Relaxed structures: Pm-3m ScPd3(111) on R-3 ZnPtF6(01-12)

2 cells of ScPd3(111) on 2 of ZnPtF6(01-12), with [10-1] along [01-1-1]; the film is strained by +0.6% and −4.0% in the plane and +1.5% along its normal. The learned potential PET-MAD placed the film on the substrate, for up to three pairs of terminations. DFT then relaxed up to 6 Å on each side of the interface, with the rest of the substrate held and the rest of the film rigid, and the same atoms of each slab alone.

The interface (60 F, 36 Pd, 10 Pt, 12 Sc and 10 Zn atoms), relaxed in r2SCAN+rVV10:
128
Lattice="0 5.3852 0 -9.7692 0 0 0 0 44.8" pbc="T T F"
F -6.603 4.907 6.687
F -1.718 4.907 6.687
F -8.186 2.999 7.839
F -3.301 2.999 7.839
F -8.896 0.302 7.859
F -4.011 0.302 7.859
Pt -7.329 4.661 8.413
Pt -2.444 4.661 8.413
Zn -9.69 1.945 8.598
Zn -4.805 1.945 8.598
F -5.757 3.636 8.943
F -0.873 3.636 8.943
F -6.488 0.951 8.967
F -1.604 0.951 8.967
F -8.093 4.379 10.234
F -3.208 4.379 10.234
F -8.924 1.685 10.385
F -4.04 1.685 10.385
F -6.443 2.418 11.509
F -1.558 2.418 11.509
F -5.683 5.148 11.527
F -0.798 5.148 11.527
Pt -9.762 1.435 12.127
Pt -4.877 1.435 12.127
Zn -7.335 4.13 12.084
Zn -2.45 4.13 12.084
F -8.18 0.464 12.702
F -3.296 0.464 12.702
F -8.972 3.119 12.687
F -4.087 3.119 12.687
F -5.676 1.187 13.879
F -0.791 1.187 13.879
F -6.535 3.893 13.946
F -1.651 3.893 13.946
F -8.124 1.961 15.138
F -3.24 1.961 15.138
F -8.916 4.616 15.123
F -4.031 4.616 15.123
Zn -4.885 0.955 15.714
Zn 0 0.955 15.714
Pt -7.327 3.647 15.714
Pt -2.442 3.647 15.714
F -5.738 2.679 16.306
F -0.853 2.679 16.306
F -6.529 5.334 16.291
F -1.645 5.334 16.291
F -8.118 3.402 17.482
F -3.234 3.402 17.482
F -8.978 0.723 17.55
F -4.093 0.723 17.55
F -6.473 1.446 18.727
F -1.589 1.446 18.727
F -5.682 4.176 18.742
F -0.797 4.176 18.742
Zn -7.345 3.168 19.229
Pt -9.758 0.463 19.319
Pt -4.878 0.48 19.323
Zn -2.424 3.165 19.316
F -8.87 2.123 19.885
F -4.094 2.173 19.913
F -8.177 4.828 19.926
F -3.333 4.85 19.966
F -0.797 0.156 21.044
F -1.395 2.855 20.983
F -5.676 0.283 21.12
F -3.078 1.056 22.295
F -8.496 1.337 22.512
Zn -4.674 0.164 22.813
Pt -2.031 2.666 22.804
F -4.452 3.678 22.892
Zn -0.398 0.694 22.984
F -0.992 4.232 23.336
F -5.554 1.603 23.877
F -6.533 4.059 24.128
Pt -7.383 2.266 24.421
F -2.849 2.572 24.653
Sc -4.724 3.323 24.947
F -4.077 5.163 24.928
F -8.161 0.505 24.951
F -0.899 0.762 24.986
F -9.156 2.887 24.963
Sc -9.441 1.281 26.475
Pd -4.382 1.28 26.972
Pd -6.712 2.657 26.994
Pd -2.004 2.676 27.027
Pd -6.792 5.33 27.027
Pd -1.994 5.337 27.018
Pd -9.232 3.994 27.091
Pd -7.763 1.347 29.201
Sc -2.849 1.33 29.242
Pd -5.27 2.69 29.208
Pd -0.429 2.661 29.237
Pd -2.862 4.037 29.236
Pd -5.306 5.367 29.242
Pd -0.401 5.371 29.22
Sc -7.726 4.028 29.281
Sc -6.181 1.324 31.522
Pd -1.298 1.325 31.522
Pd -8.624 2.67 31.521
Pd -3.739 2.67 31.521
Pd -6.182 4.017 31.522
Sc -1.297 4.017 31.522
Pd -8.624 5.363 31.521
Pd -3.739 5.362 31.521
Sc -9.438 1.324 33.845
Pd -4.554 1.325 33.846
Pd -6.995 2.67 33.845
Pd -2.111 2.67 33.845
Pd -9.438 4.017 33.846
Sc -4.553 4.017 33.845
Pd -6.996 5.362 33.845
Pd -2.111 5.363 33.845
Pd -7.837 1.325 36.148
Pd -2.952 4.017 36.148
Sc -2.954 1.323 36.17
Pd -5.397 2.672 36.151
Pd -0.511 2.671 36.152
Sc -7.839 4.016 36.17
Pd -5.395 5.363 36.152
Pd -0.512 5.365 36.151
Sc -6.232 1.325 38.398
Pd -1.369 1.323 38.437
Pd -8.667 2.679 38.433
Pd -3.781 2.658 38.431
Pd -6.253 4.015 38.437
Sc -1.348 4.017 38.398
Pd -8.666 5.351 38.431
Pd -3.782 5.371 38.433

The strained slab of Pm-3m ScPd3(111) alone (36 Pd and 12 Sc atoms), relaxed in r2SCAN+rVV10:
48
Lattice="0 5.3852 0 -9.7692 0 0 0 0 25.6" pbc="T T F"
Pd -4.547 1.298 7.027
Pd -7.005 2.647 7.037
Pd -2.119 2.641 7.037
Pd -9.431 3.991 7.027
Pd -7.004 5.334 7.037
Pd -2.12 5.34 7.037
Sc -9.45 1.299 7.107
Sc -4.565 3.991 7.107
Pd -7.854 1.298 9.329
Sc -2.961 1.298 9.313
Pd -5.406 2.644 9.327
Pd -0.521 2.646 9.327
Sc -7.846 3.991 9.313
Pd -2.97 3.991 9.329
Pd -5.406 5.339 9.327
Pd -0.521 5.337 9.327
Sc -6.265 1.299 11.638
Pd -1.381 1.299 11.638
Pd -8.708 2.644 11.637
Pd -3.823 2.645 11.638
Pd -6.266 3.992 11.638
Sc -1.381 3.991 11.638
Pd -8.707 5.337 11.638
Pd -3.823 5.337 11.637
Sc -9.521 1.299 13.961
Pd -4.638 1.299 13.962
Pd -7.079 2.645 13.961
Pd -2.195 2.644 13.961
Pd -9.522 3.992 13.962
Sc -4.637 3.991 13.961
Pd -7.079 5.337 13.961
Pd -2.195 5.337 13.961
Pd -7.92 1.299 16.265
Sc -3.038 1.298 16.286
Pd -5.48 2.647 16.267
Pd -0.594 2.645 16.268
Sc -7.923 3.99 16.286
Pd -3.036 3.992 16.265
Pd -5.479 5.338 16.268
Pd -0.596 5.34 16.267
Sc -6.316 1.299 18.514
Pd -3.865 2.633 18.547
Pd -8.75 2.654 18.549
Sc -1.432 3.992 18.514
Pd -8.75 5.325 18.547
Pd -3.866 5.346 18.549
Pd -1.453 1.297 18.553
Pd -6.337 3.99 18.553
